Relaxed surfaces of AlPrLi2O4 (I-42m)

Miller indices refer to the conventional cell with roughly a = 5.1 Å, c = 6.4 Å. A slab's termination, or an adsorbate's site, needn't be the most stable one. Unless it was free, the lattice is the bulk crystal's, which may come from another functional.

A (001) slab (4 Al, 8 Li, 16 O and 4 Pr atoms), relaxed in LDA:
32
Lattice="5.1253 0 0 0 5.1253 0 0 0 28.378" pbc="T T F"
Li 0 2.563 7.648
O 4.201 1.264 8.436
O 0.924 3.861 8.436
Al 0 0 9.271
Pr 2.563 2.563 9.499
O 1.059 0.959 10.349
O 4.066 4.166 10.349
Li 0 2.563 10.873
Li 2.563 0 10.985
O 3.594 1.574 11.6
O 1.532 3.551 11.6
Pr 0 0 12.547
Al 2.563 2.563 12.635
O 1.538 1.514 13.602
O 3.587 3.612 13.602
Li 2.563 0 14.21
Li 0 2.563 14.168
O 4.101 1.049 14.776
O 1.024 4.076 14.776
Al 0 0 15.743
Pr 2.563 2.563 15.831
O 1.031 0.989 16.778
O 4.094 4.137 16.778
Li 0 2.563 17.393
Li 2.563 0 17.505
O 3.621 1.603 18.029
O 1.504 3.522 18.029
Pr 0 0 18.879
Al 2.563 2.563 19.107
O 1.638 1.298 19.942
O 3.487 3.827 19.942
Li 2.563 0 20.73

A (001) slab (4 Al, 8 Li, 16 O and 4 Pr atoms), relaxed in LDA with the first 12 atoms held:
32
Lattice="5.1253 0 0 0 5.1253 0 0 0 27.7785" pbc="T T F"
O 4.1 1.025 11.584
O 1.025 4.1 11.584
Al 0 0 12.587
Pr 2.563 2.563 12.587
O 1.025 1.025 13.59
O 4.1 4.1 13.59
Li 2.563 0 14.189
Li 0 2.563 14.189
O 3.587 1.538 14.788
O 1.538 3.587 14.788
Pr 0 0 15.791
Al 2.563 2.563 15.791
Li 2.563 0 7.561
Li 0 2.563 7.561
O 3.662 1.463 8.286
O 1.463 3.662 8.286
Al 2.563 2.563 9.203
Pr 0 0 9.52
O 1.547 1.547 10.236
O 3.578 3.578 10.236
Li 2.563 0 11.003
Li 0 2.563 11.003
O 1.524 1.524 16.714
O 3.601 3.601 16.714
Li 2.563 0 17.481
Li 0 2.563 17.481
O 4.102 1.023 17.916
O 1.023 4.102 17.916
Al 0 0 18.984
Pr 2.563 2.563 18.984
O 1.093 1.093 19.774
O 4.032 4.032 19.774

A (102) slab (8 Al, 16 Li, 32 O and 8 Pr atoms), relaxed in LDA:
64
Lattice="5.1253 0 0 0 12.0892 0 0 0 25.6839" pbc="T T F"
Li 4.821 0.29 7.959
O 4.052 1.878 8.019
Li 4.926 6.238 8.082
O 3.779 7.708 8.162
Pr 5.043 9.51 8.227
O 3.543 11.136 8.168
O 4.065 4.815 8.656
Li 2.243 4.511 8.795
Al 4.607 3.225 8.878
O 1.374 6.097 9.155
O 0.935 11.495 9.318
Al 2.616 7.295 9.405
Li 2.541 10.272 9.415
Pr 2.541 1.071 9.472
O 1.118 3.053 9.452
O 1.608 8.731 9.792
O 4.192 9.717 10.503
O 3.806 3.101 10.647
Li 0.078 8.093 10.789
Al 0.037 11.152 10.805
Li 0.121 1.952 10.899
Pr 0.076 5.228 10.865
O 3.588 6.971 10.877
O 4.124 0.417 11.171
O 1.629 1.504 11.846
Al 2.687 2.899 12.033
Pr 2.629 8.965 12.129
O 1.118 10.83 12.149
Li 2.664 5.976 12.207
O 1.102 7.142 12.216
Li 2.639 11.993 12.239
O 1.709 4.315 12.4
O 4.272 5.404 13.284
Li 0.076 9.815 13.445
O 3.665 2.577 13.468
Li 0.102 3.743 13.477
O 3.681 10.978 13.535
Pr 0.066 0.754 13.555
Al 0.124 6.82 13.651
O 4.192 8.215 13.838
O 1.562 9.302 14.513
O 1.025 2.748 14.806
Pr 2.638 4.491 14.819
Li 2.684 7.767 14.785
Li 2.64 1.626 14.895
Al 2.6 10.656 14.879
O 1.243 6.618 15.037
O 1.629 0.002 15.181
O 4.17 0.989 15.892
O 3.68 6.666 16.232
Pr 5.103 8.648 16.212
Al 0.054 2.424 16.279
Li 5.104 11.536 16.269
O 3.498 10.313 16.366
O 3.937 3.622 16.529
Al 2.044 6.494 16.806
Li 4.805 5.208 16.889
O 1.503 4.904 17.028
Pr 2.48 0.209 17.456
O 1.217 2.011 17.522
O 0.98 10.672 17.516
Li 2.364 3.481 17.602
O 1.489 7.841 17.665
Li 2.259 9.429 17.725

A (101) slab (6 Al, 12 Li, 24 O and 6 Pr atoms), relaxed in LDA:
48
Lattice="5.1253 0 0 0 8.2063 0 0 0 27.5683" pbc="T T F"
Li 1.734 0.158 7.654
O 3.313 7.474 7.846
O 0.419 1.49 7.964
Li 4.672 5.855 8.093
Al 4.558 0.219 8.554
O 0.599 7.183 8.981
O 3.818 4.52 9.201
Pr 0.192 2.92 9.714
Pr 2.677 6.446 9.859
O 3.931 0.772 10.21
O 1.31 4.782 10.547
Li 2.813 3.736 10.797
Li 0.216 7.691 10.809
O 1.807 2.299 11.546
Al 2.851 0.901 11.678
O 4.312 6.47 11.719
Al 0.196 5.046 11.872
O 1.778 7.713 11.864
O 4.334 3.586 11.974
Li 0.267 2.121 12.714
Li 2.781 6.275 12.802
O 3.831 1.032 13.142
O 1.252 5.192 13.264
Pr 2.787 3.383 13.777
Pr 0.225 7.53 13.791
O 3.814 5.721 14.304
O 1.269 1.674 14.427
Li 0.218 4.638 14.766
Li 2.829 0.586 14.855
O 1.772 7.327 15.594
O 4.341 3.2 15.704
Al 2.758 5.867 15.696
O 1.75 4.443 15.849
Al 0.288 1.806 15.891
O 4.369 0.408 16.023
Li 2.779 3.222 16.759
Li 0.25 7.177 16.771
O 3.873 6.131 17.021
O 1.368 1.934 17.359
Pr 0.114 4.467 17.709
Pr 2.755 7.993 17.855
O 1.255 6.393 18.368
O 3.161 3.73 18.587
Al 1.995 2.488 19.015
Li 2.11 5.058 19.475
O 2.982 1.217 19.604
O 0.75 3.439 19.722
Li 4.296 2.549 19.915

A (100) slab (5 Al, 10 Li, 20 O and 5 Pr atoms), relaxed in LDA:
40
Lattice="5.1253 0 0 0 6.409 0 0 0 27.8601" pbc="T T F"
O 4.309 1.326 7.837
O 0.817 5.083 7.837
Al 0 0 8.601
Pr 0 3.205 8.804
Li 2.827 1.337 8.868
Li 2.298 5.072 8.868
O 1.152 0.91 9.678
O 3.974 5.499 9.678
O 3.613 2.222 10.395
O 1.512 4.187 10.395
Li 0.019 1.582 11.329
Li 5.106 4.827 11.329
Pr 2.563 0 11.396
Al 2.563 3.205 11.387
O 1.539 2.174 12.392
O 3.586 4.235 12.392
O 4.111 1.007 12.904
O 1.014 5.402 12.904
Al 0 0 13.93
Li 2.563 1.592 13.93
Pr 0 3.205 13.93
Li 2.563 4.817 13.93
O 1.014 1.007 14.956
O 4.111 5.402 14.956
O 3.586 2.174 15.469
O 1.539 4.235 15.469
Pr 2.563 0 16.464
Li 5.106 1.582 16.531
Al 2.563 3.205 16.473
Li 0.019 4.827 16.531
O 1.512 2.222 17.465
O 3.613 4.187 17.465
O 3.974 0.91 18.182
O 1.152 5.499 18.182
Li 2.298 1.337 18.992
Li 2.827 5.072 18.992
Pr 0 3.205 19.056
Al 0 0 19.259
O 0.817 1.326 20.024
O 4.309 5.083 20.024
